Relaxed crystal structures

BaCr10O15 (Cmce), relaxed in r2SCAN+U:
{"group": "Cmce", "cell": {"a": 11.528, "b": 10.146, "c": 9.447}, "sites": [["Ba", "4a", 0, 0, 0], ["Cr", "8f", 0, 0.1826, 0.3651], ["Cr", "16g", 0.1265, 0.0838, 0.6422], ["Cr", "16g", 0.2453, 0.1642, 0.1167], ["O", "4b", 0.5, 0, 0], ["O", "8d", 0.2553, 0, 0], ["O", "8e", 0.25, 0.3164, 0.25], ["O", "8f", 0, 0.1473, 0.7577], ["O", "16g", 0.1295, 0.2367, 0.5037], ["O", "16g", 0.1308, 0.091, 0.2577]]}

BaBiO3 (P21/c), relaxed in r2SCAN+U:
{"group": "P2_1/n", "cell": {"a": 6.2, "b": 6.154, "c": 8.687, "beta": 90.31}, "sites": [["Ba", "4e", 0.5061, -0.0102, 0.2491], ["Bi", "2a", 0, 0, 0], ["Bi", "2d", 0, 0, 0.5], ["O", "4e", 0.0708, 0.007, 0.2605], ["O", "4e", 0.249, 0.2704, -0.0384], ["O", "4e", 0.2739, -0.2456, -0.039]]}

Ba2In2O5 (Ima2), relaxed in r2SCAN+U:
{"group": "Ima2", "cell": {"a": 16.709, "b": 6.135, "c": 5.983}, "sites": [["Ba", "8c", 0.1089, 0.0153, 0.5], ["In", "4a", 0, 0, 0.0048], ["In", "4b", 0.25, 0.9368, 0.9736], ["O", "8c", 0.9919, 0.2541, 0.2512], ["O", "8c", 0.1371, 0.0537, 0.0259], ["O", "4b", 0.25, 0.8668, 0.6313]]}

Ba2Bi2O5 (Pnnm), relaxed in r2SCAN+U:
{"group": "Pnnm", "cell": {"a": 6.116, "b": 11.807, "c": 9.069}, "sites": [["Ba", "4g", 0.188, 0.1399, 0], ["Ba", "4g", 0.3082, 0.6447, 0], ["Bi", "8h", 0.2076, 0.3875, 0.2459], ["O", "4e", 0, 0, 0.2832], ["O", "4g", 0.16, 0.3711, 0], ["O", "4g", 0.2404, 0.8791, 0], ["O", "8h", 0.0915, 0.7448, 0.2707]]}

Ba3Bi3O8 (P-1), relaxed in r2SCAN+U:
{"group": "P-1", "cell": {"a": 6.162, "b": 10.284, "c": 8.902, "alpha": 64.6, "beta": 89.75, "gamma": 101.94}, "sites": [["Ba", "2i", 0.4899, -0.0015, 0.2509], ["Ba", "2i", 0.8914, 0.6796, 0.411], ["Ba", "2i", 0.8956, 0.6794, 0.9085], ["Bi", "1a", 0, 0, 0], ["Bi", "1b", 0, 0, 0.5], ["Bi", "2i", 0.3517, 0.6542, 0.1726], ["Bi", "2i", 0.3649, 0.6532, 0.6739], ["O", "2i", 0.225, 0.8475, 0.0448], ["O", "2i", 0.2225, 0.8353, 0.6126], ["O", "2i", 0.278, 0.1784, 0.9204], ["O", "2i", 0.3043, 0.1973, 0.3862], ["O", "2i", 1.0131, 0.9786, 0.2521], ["O", "2i", 0.336, 0.6996, 0.3999], ["O", "2i", 0.3066, 0.62, 0.9396], ["O", "2i", 1.0241, 0.5071, 0.2715]]}

Ba3Bi4O9 (R3), relaxed in r2SCAN+U:
{"group": "R3", "cell": {"a": 16.877, "c": 7.504}, "sites": [["Ba", "9b", 0.196, 0.9485, 0.167], ["Ba", "9b", 0.8126, 0.0452, 0.7609], ["Bi", "3a", 0, 0, 0.9701], ["Bi", "3a", 0, 0, 0.419], ["Bi", "9b", 0.9601, 0.7638, 0.2723], ["Bi", "9b", 0.0412, 0.2355, 0.6688], ["O", "9b", 1.027, 0.9178, 0.2523], ["O", "9b", -0.0088, 0.1106, 0.8418], ["O", "9b", 0.0556, 0.7968, 0.4698], ["O", "9b", 0.9316, 0.1643, 0.4969], ["O", "9b", 0.8918, 0.6108, 0.3929], ["O", "9b", 0.0608, 0.3676, 0.5244]]}

BaBi2O4 (P1), relaxed in r2SCAN:
{"group": "P1", "cell": {"a": 6.437, "b": 9.089, "c": 4.645, "alpha": 87.57, "beta": 95.62, "gamma": 105.44}, "sites": [["Ba", "1a", 0.893, 0.68, 0.5], ["Ba", "1a", 0.0804, 0.3233, 0.5038], ["Bi", "1a", 0.8964, 0.0008, -0.0385], ["Bi", "1a", 0.3743, 0.0331, 0.3269], ["Bi", "1a", 0.3476, 0.6527, 0.0211], ["Bi", "1a", 0.6411, 0.3658, -0.0221], ["O", "1a", 0.2387, 0.8557, 0.0172], ["O", "1a", 0.6918, 0.1437, 0.0875], ["O", "1a", 0.2677, 0.1914, 0.0499], ["O", "1a", 0.7062, 0.7695, 0.9873], ["O", "1a", 0.0162, 0.9874, 0.4041], ["O", "1a", 0.2724, 0.626, 0.5762], ["O", "1a", 0.6751, 0.3572, 0.5273], ["O", "1a", -0.0163, 0.4792, 0.0403]]}

Ba7Bi7O18 (R-3), relaxed in r2SCAN+U:
{"group": "R-3", "cell": {"a": 16.5, "c": 15.166}, "sites": [["Ba", "6c", 0, 0, 0.2583], ["Ba", "18f", 0.827, 0.0526, 0.0989], ["Ba", "18f", 0.8103, 0.051, 0.6055], ["Bi", "3a", 0, 0, 0], ["Bi", "3b", 0, 0, 0.5], ["Bi", "18f", 0.0566, 0.2521, 0.1523], ["Bi", "18f", 0.0561, 0.244, 0.6518], ["O", "18f", 0.0241, 0.1147, 0.0811], ["O", "18f", 0.0617, 0.1242, 0.6017], ["O", "18f", 0.9345, 0.1799, 0.225], ["O", "18f", 0.9532, 0.1602, 0.7412], ["O", "18f", 0.1044, 0.3918, 0.2222], ["O", "18f", 0.0471, 0.3769, 0.7138]]}

Ba7Bi7O18 (P-1), relaxed in r2SCAN+U:
{"group": "P-1", "cell": {"a": 10.552, "b": 10.732, "c": 10.982, "alpha": 100.75, "beta": 99.53, "gamma": 98.75}, "sites": [["Ba", "2i", 0.0514, 0.3329, 0.9333], ["Ba", "2i", 0.0842, 0.9522, 0.6599], ["Ba", "2i", 0.1655, 0.5891, 0.4443], ["Ba", "2i", 0.2356, 0.2529, 0.2602], ["Ba", "2i", 0.3203, 0.9112, 0.0344], ["Ba", "2i", 0.4078, 0.5396, 0.8401], ["Ba", "2i", 0.4485, 0.1499, 0.5869], ["Bi", "1a", 0, 0, 0], ["Bi", "1h", 0.5, 0.5, 0.5], ["Bi", "2i", 0.0958, 0.6456, 0.7896], ["Bi", "2i", 0.1582, 0.2964, 0.5918], ["Bi", "2i", 0.2008, 0.9056, 0.3404], ["Bi", "2i", 0.2986, 0.591, 0.1608], ["Bi", "2i", 0.3449, 0.2023, 0.9175], ["Bi", "2i", 0.4265, 0.8474, 0.7072], ["O", "2i", 0.0263, 0.837, 0.4111], ["O", "2i", 0.046, 0.8344, 0.8494], ["O", "2i", 0.0493, 0.3545, 0.4442], ["O", "2i", 0.0716, 0.9084, 0.1673], ["O", "2i", 0.0843, 0.4426, 0.1867], ["O", "2i", 0.1269, 0.4259, 0.7462], ["O", "2i", 0.1879, 0.0895, 0.4274], ["O", "2i", 0.1892, 0.6539, 0.9803], ["O", "2i", 0.2056, 0.1288, 0.0258], ["O", "2i", 0.3317, 0.4323, 0.0396], ["O", "2i", 0.332, 0.4798, 0.5856], ["O", "2i", 0.3372, 0.8897, 0.5359], ["O", "2i", 0.3436, 0.0063, 0.815], ["O", "2i", 0.3698, 0.5135, 0.3329], ["O", "2i", 0.4049, 0.0213, 0.2828], ["O", "2i", 0.4671, 0.2988, 0.4247], ["O", "2i", 0.4911, 0.6928, 0.1771], ["O", "2i", 0.4928, 0.1978, 0.0638]]}

Ba2Bi2O5 (P3121), relaxed in r2SCAN+U:
{"group": "P3_121", "cell": {"a": 6.273, "c": 14.725}, "sites": [["Ba", "3a", 0.5992, 0, "1/3"], ["Ba", "3b", 0.6856, 0, "5/6"], ["Bi", "6c", 0.3037, 0.3447, 0.246], ["O", "3a", 0.1787, 0, "1/3"], ["O", "6c", 0.5663, 0.5438, 0.3429], ["O", "6c", 0.5538, 0.2655, 0.168]]}

BaPbO2 (P3121), relaxed in r2SCAN:
{"group": "P3_121", "cell": {"a": 6.067, "c": 7.647}, "sites": [["Ba", "3b", 0.3665, 0, "5/6"], ["Pb", "3a", 0.2969, 0, "1/3"], ["O", "6c", 0.5959, 0.144, 0.5253]]}

Ba2Ga2O5 (Imma), relaxed in r2SCAN+U:
{"group": "Imma", "cell": {"a": 5.769, "b": 15.347, "c": 5.87}, "sites": [["Ba", "8h", 0, 0.1176, 0.5007], ["Ga", "4a", 0, 0, 0], ["Ga", "4e", 0, 0.25, 0.0579], ["O", "4c", 0.25, 0.25, 0.25], ["O", "8g", 0.25, 0.0073, 0.25], ["O", "8h", 0, 0.1392, 0.9424]]}

Ba2Ga2O5 (Imma), relaxed in r2SCAN:
{"group": "Imma", "cell": {"a": 5.768, "b": 15.355, "c": 5.868}, "sites": [["Ba", "8h", 0, 0.1176, 0.5006], ["Ga", "4a", 0, 0, 0], ["Ga", "4e", 0, 0.25, 0.0578], ["O", "4c", 0.25, 0.25, 0.25], ["O", "8g", 0.25, 0.0072, 0.25], ["O", "8h", 0, 0.1392, 0.9424]]}

Ba2Co2O5 (Imma), relaxed in r2SCAN+U:
{"group": "Imma", "cell": {"a": 5.781, "b": 15.578, "c": 5.735}, "sites": [["Ba", "8h", 0, 0.1184, 0.4938], ["Co", "4a", 0, 0, 0], ["Co", "4e", 0, 0.25, 0.0439], ["O", "4c", 0.25, 0.25, 0.25], ["O", "8g", 0.25, 0.0055, 0.25], ["O", "8h", 0, 0.1388, 0.9527]]}

Ba2Fe2O5 (P21), relaxed in r2SCAN+U:
{"group": "P2_1", "cell": {"a": 5.776, "b": 5.695, "c": 8.336, "beta": 91.59}, "sites": [["Ba", "2a", 0.2388, 0, 0.2726], ["Ba", "2a", 0.2607, 0.0033, 0.7311], ["Fe", "2a", 0.1934, 0.5093, 0.0159], ["Fe", "2a", 0.2555, 0.4985, 0.4731], ["O", "2a", 0.0595, 0.8044, 0.9923], ["O", "2a", 0.004, 0.2528, 0.5026], ["O", "2a", 0.2671, 0.4974, 0.2401], ["O", "2a", 0.3473, 0.4604, 0.8317], ["O", "2a", 0.4934, 0.7505, 0.5039]]}

Ba2Fe2O5 (P63/mmc), relaxed in r2SCAN+U:
{"group": "P6_3/mmc", "cell": {"a": 5.77, "c": 19.695}, "sites": [["Ba", "2a", 0, 0, 0], ["Ba", "2d", "2/3", "1/3", 0.25], ["Ba", "4f", "1/3", "2/3", 0.1045], ["Fe", "4f", "2/3", "1/3", 0.0608], ["Fe", "4e", 0, 0, 0.1577], ["O", "2b", 0, 0, 0.25], ["O", "6g", 0.5, 0, 0], ["O", "12k", 0.826, 0.652, 0.126]]}
